Relaxed surfaces of ErLuCl6 (C2/c)

Miller indices refer to the conventional cell with roughly a = 7.5 Å, b = 23.4 Å, c = 6.7 Å, beta = 124.0°. A slab's termination, or an adsorbate's site, needn't be the most stable one. Unless it was free, the lattice is the bulk crystal's, which may come from another functional.

A (11-1) slab with CO added as an adsorbate (1 C, 24 Cl, 4 Er, 4 Lu and 1 O atoms), relaxed in r2SCAN+rVV10 with the first 21 atoms held:
34
Lattice="6.591 0 0 -2.085 12.0192 0 0 0 26.4452" pbc="T T F"
Cl 0.014 1.676 5.896
Cl 4.112 4.166 6.986
Cl 0.622 6.336 7.413
Cl 3.913 7.852 7.829
Lu 5.305 2.04 7.861
Cl 0.787 9.878 8.419
Er 5.092 5.743 8.786
Cl 2.999 1.376 8.855
Cl 3.992 11.861 8.987
Er 1.794 7.661 9.328
Cl -0.316 3.541 9.655
Lu 1.797 11.393 10.245
Cl 2.965 5.529 10.278
Cl -0.356 7.12 10.689
Cl 2.773 9.197 11.198
Cl -0.305 11.23 11.736
Cl 4.811 0.789 12.209
Cl 1.733 2.822 12.747
Cl 4.862 4.9 13.256
Lu 2.709 0.626 13.701
Cl 1.541 6.49 13.667
Cl 4.91 8.499 14.222
Er 2.712 4.361 14.612
Cl 1.461 10.54 14.906
Cl 0.552 0.233 15.079
Er -0.589 6.306 15.148
Cl 3.72 2.132 15.539
Cl 0.594 4.189 16.118
Lu -0.843 9.993 16.124
Cl 3.881 5.701 16.521
Cl 0.348 7.865 17.003
Cl 4.001 10.041 17.795
C 0.444 11.226 17.947
O 0.943 11.779 18.784

A (11-1) slab (24 Cl, 4 Er and 4 Lu atoms), relaxed in r2SCAN+rVV10 with the first 21 atoms held:
32
Lattice="6.591 0 0 -2.085 12.0192 0 0 0 26.4452" pbc="T T F"
Cl 0.014 1.676 5.896
Cl 4.112 4.166 6.986
Cl 0.622 6.336 7.413
Cl 3.913 7.852 7.829
Lu 5.305 2.04 7.861
Cl 0.787 9.878 8.419
Er 5.092 5.743 8.786
Cl 2.999 1.376 8.855
Cl 3.992 11.861 8.987
Er 1.794 7.661 9.328
Cl -0.316 3.541 9.655
Lu 1.797 11.393 10.245
Cl 2.965 5.529 10.278
Cl -0.356 7.12 10.689
Cl 2.773 9.197 11.198
Cl -0.305 11.23 11.736
Cl 4.811 0.789 12.209
Cl 1.733 2.822 12.747
Cl 4.862 4.9 13.256
Lu 2.709 0.626 13.701
Cl 1.541 6.49 13.667
Cl 4.823 8.473 14.272
Er 2.712 4.358 14.617
Cl 0.51 0.166 14.956
Cl 1.496 10.643 15.091
Er -0.586 6.276 15.158
Cl 3.719 2.142 15.526
Cl 0.593 4.167 16.115
Lu -0.82 9.977 16.072
Cl 3.883 5.686 16.53
Cl 0.379 7.86 16.96
Cl 4.427 10.318 18.011
